Relaxed structures from a DFT study of the aqueous equilibrium [Ce(C2O4)(H2O)6]⁺ + C2O4²⁻ ⇌ [Ce(C2O4)2(H2O)4]⁻ + 2 H2O; ligand, in any protonation state: oxalate

They can include metastable forms and fragments. Learned potentials proposed many of the starting structures.

A dissolved species (4 C, 1 Ce, 6 H and 11 O atoms, charge -1, doublet), relaxed in B3LYP-D4 in a continuum of water:
22
pbc="F F F"
Ce -0.144 0.067 -0.255
O -0.477 2.028 1.114
C 0.405 2.471 1.926
O 0.297 3.478 2.637
C 1.731 1.623 1.988
O 2.639 1.986 2.749
O 1.753 0.605 1.222
O -2.5 -0.589 -0.01
C -2.855 -1.559 0.738
O -4.015 -1.953 0.922
C -1.673 -2.296 1.473
O -0.511 -1.821 1.235
O -1.928 -3.257 2.21
O 1.482 -1.719 -1.205
O -1.145 0.269 -2.672
O 1.406 1.604 -1.74
H 1.628 -2.472 -0.61
H 2.37 -1.404 -1.441
H -1.817 -0.396 -2.895
H -0.521 0.262 -3.415
H 1.606 1.303 -2.64
H 2.27 1.77 -1.329

A dissolved species (4 C, 1 Ce, 8 H and 12 O atoms, charge -1, doublet), relaxed in B3LYP-D4 in a continuum of water:
25
pbc="F F F"
Ce -0.061 0.159 0.495
O -1.703 -1.647 4.281
C -1.479 -1.186 3.154
O -0.375 -0.681 2.754
C -2.627 -1.197 2.077
O -3.742 -1.637 2.391
O -2.295 -0.733 0.936
O 1.183 -1.684 -0.347
C 1.932 -2.231 -1.224
O 2.813 -3.07 -0.984
C 1.697 -1.812 -2.716
O 1.365 -0.603 -2.933
O 1.851 -2.691 -3.584
O 1.275 1.823 1.932
O 1.756 1.243 -1.031
O -1.411 2.367 0.35
O -1.091 -0.02 -1.876
H 1.609 2.636 1.522
H 0.882 2.098 2.776
H 1.699 0.612 -1.8
H 1.548 2.119 -1.389
H -2.149 2.379 -0.281
H -0.899 3.169 0.16
H -1.489 0.786 -2.239
H -0.29 -0.199 -2.425

A dissolved species (4 C, 1 Ce, 4 H and 10 O atoms, charge -1, doublet), relaxed in B3LYP-D4 in a continuum of water:
19
pbc="F F F"
Ce 0.016 -0.277 0.166
O -2.326 -0.299 -0.521
C -2.664 -0.44 -1.745
O -3.821 -0.457 -2.185
C -1.462 -0.605 -2.748
O -0.303 -0.565 -2.207
O -1.696 -0.76 -3.952
O 1.672 3.891 0.378
C 1.451 2.677 0.295
O 0.305 2.115 0.359
C 2.66 1.688 0.09
O 2.336 0.455 0.022
O 3.807 2.148 0.012
O -1.072 -0.291 2.484
O 1.084 -2.484 0.926
H -1.972 -0.65 2.556
H 0.581 -3.032 1.551
H 1.981 -2.431 1.294
H -0.578 -0.681 3.224

A dissolved species (4 C, 1 Ce, 2 H and 9 O atoms, charge -1, doublet), relaxed in B3LYP-D4 in a continuum of water:
16
pbc="F F F"
Ce -0.681 -0.428 -0.147
O -0.427 0.982 1.769
C -0.437 2.261 1.686
O -0.294 3.05 2.625
C -0.655 2.82 0.231
O -0.782 1.921 -0.67
O -0.691 4.043 0.052
O 3.507 -1.181 -1.517
C 2.398 -1.151 -0.975
O 1.422 -0.387 -1.297
C 2.098 -2.121 0.228
O 0.917 -2.017 0.709
O 2.98 -2.892 0.619
O -2.758 -1.51 -1.199
H -3.015 -2.393 -0.884
H -3.583 -0.998 -1.231

A dissolved species (4 C, 1 Ce, 8 H and 12 O atoms, charge -1, doublet), relaxed in B3LYP-D4 in a continuum of water:
25
pbc="F F F"
Ce 0.038 -0.001 0.169
O 0.268 -1.946 -1.344
C -0.482 -2.098 -2.362
O -0.427 -3.031 -3.178
C -1.566 -0.974 -2.562
O -1.565 -0.06 -1.672
O -2.329 -1.039 -3.536
O -0.096 2.456 -0.064
C 0.768 3.118 -0.727
O 0.784 4.348 -0.881
C 1.9 2.251 -1.394
O 1.817 0.997 -1.176
O 2.775 2.817 -2.066
O 2.139 -1.389 0.96
O 0.847 0.798 2.549
O -2.179 0.825 1.363
O -1.122 -1.992 1.469
H 2.264 -2.174 0.403
H 2.098 -1.729 1.868
H 1.069 0.105 3.191
H 0.219 1.377 3.009
H -2.969 0.33 1.093
H -2.363 1.745 1.113
H -1.203 -1.885 2.43
H -0.685 -2.849 1.346

A dissolved species (4 C, 1 Ce, 8 H and 12 O atoms, charge -1, doublet), relaxed in B3LYP-D4 in a continuum of water:
25
pbc="F F F"
Ce -0.076 0.14 -0.199
O 1.176 -1.748 -1.25
C 1.163 -2.919 -0.753
O 1.746 -3.915 -1.21
C 0.314 -3.073 0.564
O -0.239 -2.002 0.977
O 0.234 -4.188 1.101
O -2.279 0.669 0.762
C -2.417 1.144 1.937
O -3.485 1.499 2.459
C -1.083 1.275 2.764
O -0.03 0.903 2.153
O -1.138 1.72 3.921
O -1.86 -0.857 -1.815
O -0.033 2.776 -0.321
O 0.77 0.928 -2.576
O 2.425 0.472 0.447
H -2.675 -1.142 -1.37
H -1.548 -1.638 -2.3
H -0.01 3.192 0.554
H 0.694 3.186 -0.816
H 1.365 1.695 -2.589
H 1.277 0.21 -2.99
H 2.659 1.331 0.834
H 3.05 0.341 -0.284

A dissolved species (4 C, 1 Ce, 6 H and 11 O atoms, charge -1, doublet), relaxed in B3LYP-D4 in a continuum of water:
22
pbc="F F F"
Ce 0.19 -0.075 0.386
O -0.057 1.494 -1.481
C -1.175 2.036 -1.763
O -1.383 2.85 -2.674
C -2.375 1.602 -0.84
O -2.075 0.756 0.069
O -3.496 2.088 -1.04
O -0.21 -1.732 -1.373
C 0.74 -2.2 -2.084
O 0.626 -3.012 -3.013
C 2.174 -1.668 -1.707
O 2.201 -0.84 -0.734
O 3.154 -2.068 -2.35
O 1.231 -0.415 2.78
O -1.058 -2.031 1.565
O 0.942 2.263 1.282
H -1.747 -2.445 1.02
H 0.61 3.008 0.755
H 0.622 -0.517 3.528
H -1.487 -1.838 2.414
H 0.712 2.475 2.201
H 1.862 0.268 3.059

A dissolved species (4 C, 1 Ce, 8 H and 12 O atoms, charge -1, doublet), relaxed in B3LYP-D4 in a continuum of water:
25
pbc="F F F"
Ce 0.143 -0.024 0.084
O -1.959 -1.239 -0.219
C -3.038 -0.908 0.377
O -4.13 -1.486 0.279
C -2.921 0.354 1.311
O -1.762 0.879 1.364
O -3.929 0.747 1.917
O -0.218 1.874 -1.416
C -0.072 1.794 -2.681
O -0.269 2.706 -3.497
C 0.407 0.389 -3.206
O 0.581 -0.492 -2.303
O 0.578 0.23 -4.425
O 0.983 -2.524 -0.113
O 1.015 1.952 1.589
O 0.469 -1.101 2.479
O 2.771 0.167 -0.037
H 0.267 2.455 1.947
H 0.91 -2.831 -1.031
H 1.307 -1.573 2.604
H 3.233 0.161 0.816
H 0.449 -3.151 0.402
H 1.553 2.606 1.115
H 0.435 -0.454 3.203
H 3.196 -0.532 -0.559

A dissolved species (4 C, 1 Ce, 10 H and 13 O atoms, charge -1, doublet), relaxed in B3LYP-D4 in a continuum of water:
28
pbc="F F F"
Ce 0.359 -0.336 -0.07
O 2.513 -0.458 -1.242
C 3.627 -0.309 -0.639
O 4.75 -0.344 -1.163
C 3.514 -0.062 0.911
O 4.55 0.068 1.578
O 2.321 -0.018 1.361
O -2.11 -0.28 -0.271
C -2.87 0.471 0.424
O -3.27 0.211 1.578
C -3.236 1.833 -0.211
O -4.438 2.081 -0.432
O -2.25 2.6 -0.454
O -0.063 1.971 1.092
O -0.079 1.515 -1.853
O -0.12 -1.601 -2.3
O -0.684 -0.815 2.336
O 0.637 -2.838 0.511
H -0.835 2.349 0.6
H 0.665 2.597 0.96
H -0.319 1.14 -2.715
H -0.898 1.948 -1.515
H 0.581 -2.202 -2.598
H -0.931 -2.135 -2.301
H -0.31 -0.263 3.039
H -1.627 -0.546 2.27
H 0.402 -3.472 -0.185
H 0.121 -3.104 1.289

A dissolved species (4 C, 1 Ce, 6 H and 11 O atoms, charge -1, doublet), relaxed in B3LYP-D4 in a continuum of water:
22
pbc="F F F"
Ce 0.093 -0.039 0.077
O -2.296 0.264 -0.154
C -2.826 1.025 -1.033
O -4.038 1.232 -1.176
C -1.806 1.74 -1.996
O -0.58 1.474 -1.774
O -2.244 2.493 -2.88
O 0.287 -0.211 2.517
C 0.286 -1.331 3.127
O 0.388 -1.492 4.352
C 0.141 -2.595 2.2
O 0.049 -2.34 0.954
O 0.126 -3.721 2.717
O 2.553 0.181 -0.676
O 0.091 -1.592 -1.996
O 0.744 2.318 0.898
H 1.035 2.962 0.233
H 0.331 -1.2 -2.85
H 2.94 1.071 -0.678
H 1.375 2.395 1.631
H 2.779 -0.2 -1.54
H 0.572 -2.434 -1.952

A dissolved species (4 C, 1 Ce, 12 H and 14 O atoms, charge -1, doublet), relaxed in B3LYP-D4 in a continuum of water:
31
pbc="F F F"
Ce -0.253 0.109 -0.229
O 1.478 0.551 -1.919
C 1.658 -0.181 -2.946
O 2.516 -0.005 -3.824
C 0.679 -1.406 -3.07
O 0.793 -2.17 -4.042
O -0.174 -1.509 -2.132
O 1.388 1.438 1.111
C 2.133 1.405 2.146
O 2.885 2.323 2.523
C 2.065 0.112 2.977
O 1.234 0.089 3.925
O 2.806 -0.842 2.615
O -0.19 2.778 -0.654
O -1.872 0.823 -2.172
O -2.057 -1.808 -0.08
O -2.408 1.249 0.834
O -0.946 -0.518 2.321
O 1.435 -1.732 0.403
H -2.134 0.055 -2.705
H 0.167 2.962 -1.537
H -2.384 0.749 1.67
H 1.988 -1.515 1.191
H -0.266 -0.319 3.004
H -2.083 -2.226 -0.956
H -1.151 -1.46 2.421
H -3.26 1.032 0.424
H 0.57 2.882 -0.05
H 1.05 -2.604 0.58
H -2.968 -1.524 0.098
H -2.701 1.263 -1.928

A dissolved species (4 C, 1 Ce, 8 H and 12 O atoms, charge -1, doublet), relaxed in B3LYP-D4 in a continuum of water:
25
pbc="F F F"
Ce 0.09 -0.072 0.158
O 1.793 -1.033 -1.38
C 2.151 -0.439 -2.447
O 2.989 -0.849 -3.266
C 1.44 0.94 -2.711
O 0.575 1.277 -1.837
O 1.751 1.594 -3.717
O -0.417 2.122 1.165
C -1.542 2.701 1.014
O -1.876 3.786 1.515
C -2.572 1.932 0.105
O -2.166 0.812 -0.344
O -3.681 2.447 -0.11
O 1.096 -2.241 1.284
O 2.292 0.778 1.231
O -1.207 -1.904 -1.177
O -1.335 -0.769 2.258
H -2.129 -2.059 -0.92
H 0.453 -2.911 1.565
H 2.918 0.094 1.515
H -1.477 -1.716 2.409
H -2.224 -0.379 2.242
H 1.683 -2.699 0.661
H 2.193 1.37 1.994
H -0.795 -2.782 -1.203

A dissolved species (4 C, 1 Ce, 8 H and 12 O atoms, charge -1, doublet), relaxed in B3LYP-D4 in a continuum of water:
25
pbc="F F F"
Ce 0.086 -0.087 0.137
O 1.899 -0.98 -1.313
C 2.225 -0.42 -2.409
O 3.12 -0.794 -3.183
C 1.387 0.862 -2.775
O 0.491 1.182 -1.926
O 1.639 1.463 -3.83
O -0.485 2.149 1.006
C -1.634 2.675 0.844
O -1.989 3.791 1.254
C -2.667 1.792 0.049
O -2.228 0.661 -0.336
O -3.809 2.237 -0.147
O 1.113 -2.226 1.292
O 2.218 0.883 1.252
O -1.149 -1.989 -1.166
O -1.158 -0.611 2.392
H -2.098 -2.07 -0.978
H 1.696 -2.706 0.683
H 2.899 0.243 1.511
H -1.31 -1.541 2.621
H -2.031 -0.19 2.443
H 0.487 -2.891 1.62
H 2.087 1.451 2.028
H -0.791 -2.886 -1.069

A dissolved species with 12 outer waters (4 C, 1 Ce, 32 H and 24 O atoms, charge -1, doublet), relaxed in B3LYP-D4 in a continuum of water:
61
pbc="F F F"
Ce 0.707 -0.053 0.174
O 0.54 -1.907 -1.527
C -0.02 -1.753 -2.654
O -0.124 -2.627 -3.535
C -0.617 -0.329 -2.915
O -0.442 0.503 -1.962
O -1.199 -0.106 -3.982
O 1.26 2.349 -0.067
C 1.98 2.753 -1.039
O 1.983 3.902 -1.506
C 2.901 1.645 -1.661
O 2.662 0.464 -1.249
O 3.767 1.978 -2.483
O 2.298 -1.875 1.133
O 1.591 0.687 2.504
O -1.353 1.127 1.284
O -0.961 -1.928 1.046
H 2.077 -2.761 0.756
H 2.241 -1.973 2.095
H 1.448 -0.038 3.161
H 1.228 1.501 2.938
H -2.189 1.057 0.755
H -1.175 2.094 1.374
H -1.283 -1.671 1.943
H -0.535 -2.795 1.139
O -0.73 4.963 -1.21
H -1.248 4.158 -1.447
H 0.204 4.679 -1.288
O 0.864 -1.232 4.314
H -0.08 -1.1 4.064
H 1.051 -2.162 4.114
O 0.609 2.909 3.764
H 0.139 3.361 3.027
H -0.089 2.633 4.377
O 1.273 -5.013 -3.097
H 0.771 -4.184 -3.272
H 1.492 -4.94 -2.15
O -1.303 -2.676 -6.035
H -1.094 -3.582 -6.306
H -0.903 -2.588 -5.139
O 1.47 -4.089 -0.291
H 0.744 -4.561 0.143
H 1.037 -3.369 -0.82
O -3.582 0.869 -0.24
H -3.442 -0.068 -0.536
H -4.434 0.88 0.219
O -2.89 -1.661 -0.939
H -2.223 -1.844 -0.238
H -3.567 -2.345 -0.83
O -1.637 -0.63 3.336
H -1.603 0.151 2.728
H -2.507 -0.613 3.763
O -2.125 2.661 -1.905
H -2.779 2.239 -1.313
H -1.451 1.947 -2.012
O 4.231 1.203 1.791
H 4.731 1.299 2.613
H 3.311 1.006 2.08
O -0.455 3.733 1.392
H -0.831 4.399 0.786
H 0.262 3.32 0.837

A dissolved species with 12 outer waters (4 C, 1 Ce, 32 H and 24 O atoms, charge -1, doublet), relaxed in B3LYP-D4 in a continuum of water:
61
pbc="F F F"
Ce 0.132 -0.275 -0.113
O 0.459 -1.725 -2.104
C -0.509 -2.113 -2.82
O -0.475 -3.034 -3.66
C -1.862 -1.355 -2.587
O -1.838 -0.516 -1.628
O -2.836 -1.611 -3.312
O -0.417 2.197 -0.21
C 0.483 3.026 -0.541
O 0.47 4.246 -0.275
C 1.69 2.426 -1.333
O 1.724 1.161 -1.38
O 2.51 3.207 -1.849
O 2.452 -1.378 0.191
O 1.15 0.538 2.111
O -1.895 0.137 1.533
O -0.545 -2.607 0.758
H 2.585 -2.259 -0.231
H 2.568 -1.536 1.152
H 1.44 -0.236 2.636
H 0.502 1.052 2.644
H -2.7 0.372 1.014
H -1.678 0.907 2.112
H -1.191 -2.589 1.502
H 0.168 -3.223 1.049
O 4.543 2.031 -3.289
H 3.815 2.452 -2.769
H 5.032 2.774 -3.672
O 2.239 -1.927 2.951
H 1.989 -2.83 2.645
H 3.018 -2.045 3.515
O -0.889 2.09 3.143
H -0.864 3.025 2.806
H -1.137 2.148 4.077
O 1.654 -4.667 -3.115
H 0.89 -4.078 -3.348
H 1.285 -5.563 -3.093
O -0.771 4.623 2.156
H -1.658 4.993 2.024
H -0.392 4.543 1.246
O -2.307 -2.201 2.845
H -2.28 -1.288 2.467
H -3.212 -2.513 2.694
O -2.959 3.252 -0.176
H -3.143 3.661 0.682
H -2.027 2.932 -0.107
O 2.519 6.109 -0.301
H 1.825 5.41 -0.343
H 2.125 6.809 0.24
O -3.902 0.655 -0.303
H -3.211 0.249 -0.882
H -3.698 1.62 -0.316
O 1.519 -4.225 1.599
H 2.034 -4.277 0.756
H 1.348 -5.138 1.875
O 2.818 -3.944 -0.777
H 3.746 -4.21 -0.865
H 2.376 -4.218 -1.626
O -5.262 -0.357 -2.66
H -4.418 -0.795 -2.917
H -5.03 0.089 -1.822

A dissolved species with 12 outer waters (4 C, 1 Ce, 34 H and 25 O atoms, charge -1, doublet), relaxed in B3LYP-D4 in a continuum of water:
64
pbc="F F F"
Ce -0.201 0.089 0.305
O 0.721 -1.792 -1.051
C -0.024 -2.484 -1.816
O 0.338 -3.463 -2.491
C -1.525 -2.029 -1.88
O -1.805 -1.008 -1.172
O -2.315 -2.669 -2.588
O -1.472 2.079 -0.566
C -1.106 2.716 -1.604
O -1.676 3.702 -2.098
C 0.196 2.17 -2.281
O 0.766 1.215 -1.679
O 0.588 2.698 -3.342
O 1.955 -0.471 1.653
O 0.342 0.471 3.805
O -1.963 0.524 2.201
O -0.842 -2.107 1.666
H 2.261 -1.395 1.488
H 1.653 -0.402 2.58
H 0.265 0.566 4.766
H -0.576 0.394 3.464
H -2.687 -0.145 2.155
H -2.383 1.41 2.106
H -0.58 -1.945 2.586
H -0.449 -2.999 1.44
O 0.575 2.261 1.679
H 0.596 1.892 2.589
H -0.132 2.925 1.68
O 0.274 -5.869 3.559
H 1.155 -5.918 3.963
H -0.266 -5.405 4.218
O 4.582 -4.052 -0.797
H 4.032 -4.078 -1.622
H 4.722 -4.981 -0.559
O -2.893 3.048 1.5
H -2.361 3.713 1.962
H -2.364 2.801 0.697
O 2.982 -3.931 -3
H 2.03 -3.77 -2.772
H 2.975 -4.712 -3.575
O -3.249 7.38 -0.357
H -3.435 6.417 -0.485
H -2.284 7.45 -0.405
O 2.804 1.587 -4.561
H 2.91 2.096 -5.377
H 2.016 1.984 -4.119
O -3.558 -1.687 1.821
H -3.94 -2.111 2.604
H -2.648 -2.058 1.742
O 3.282 1.882 0.827
H 3.032 0.969 1.076
H 2.451 2.359 1.01
O 2.509 -2.938 0.631
H 1.974 -2.577 -0.117
H 3.315 -3.325 0.212
O 0.286 -4.468 1.142
H 1.187 -4.09 1.013
H 0.319 -4.96 1.993
O -3.837 4.715 -0.728
H -3.771 4.249 0.128
H -3.083 4.337 -1.246
O -0.38 4.669 -5.006
H -0.118 3.988 -4.344
H -1.169 5.083 -4.624

A dissolved species with 12 outer waters (4 C, 1 Ce, 34 H and 25 O atoms, charge -1, doublet), relaxed in B3LYP-D4 in a continuum of water:
64
pbc="F F F"
Ce 0.698 0.154 -0.073
O 0.431 -1.896 -1.477
C -0.709 -2.237 -1.925
O -1.045 -3.384 -2.266
C -1.742 -1.068 -2.026
O -1.371 0.015 -1.47
O -2.818 -1.245 -2.62
O 0.438 2.555 -0.694
C 0.737 2.957 -1.865
O 0.34 4.011 -2.388
C 1.67 1.991 -2.673
O 1.871 0.861 -2.129
O 2.141 2.371 -3.759
O 2.729 -1.385 0.236
O 0.167 -0.035 3.67
O -1.064 1.242 1.587
O -0.25 -1.708 1.517
H 2.442 -2.264 0.573
H 3.41 -1.039 0.859
H -0.07 0.059 4.622
H -0.464 0.514 3.154
H -2.036 1.078 1.421
H -0.952 2.205 1.572
H -0.103 -1.356 2.423
H 0.318 -2.512 1.425
O 1.979 1.188 2.005
H 1.475 0.801 2.76
H 1.759 2.154 1.998
O 4.438 0.019 1.877
H 4.679 -0.35 2.74
H 3.63 0.562 2.044
O -3.632 0.718 1.08
H -3.654 1.158 0.198
H -3.485 -0.242 0.906
O 0.916 -5.111 -1.262
H 1.676 -4.712 -1.736
H 0.156 -4.588 -1.615
O -3.97 -3.432 -3.825
H -3.415 -4.215 -3.695
H -3.48 -2.707 -3.371
O -2.91 -1.948 0.799
H -1.965 -1.915 1.082
H -3.343 -2.536 1.435
O 1.232 3.797 1.611
H 0.84 3.514 0.753
H 0.482 4.089 2.151
O 2.629 -3.218 -2.509
H 1.881 -2.692 -2.137
H 3.392 -2.961 -1.97
O 2.02 4.75 -5.132
H 1.996 3.937 -4.573
H 1.383 5.347 -4.714
O -2.133 4.532 -1.223
H -1.224 4.428 -1.596
H -1.99 4.784 -0.299
O -3.302 1.973 -1.382
H -2.563 1.333 -1.509
H -2.877 2.856 -1.296
O 1.486 -3.752 1.041
H 1.257 -4.309 0.25
H 1.772 -4.366 1.733
O -0.406 0.15 6.367
H -0.141 0.998 6.757
H -1.354 0.08 6.562
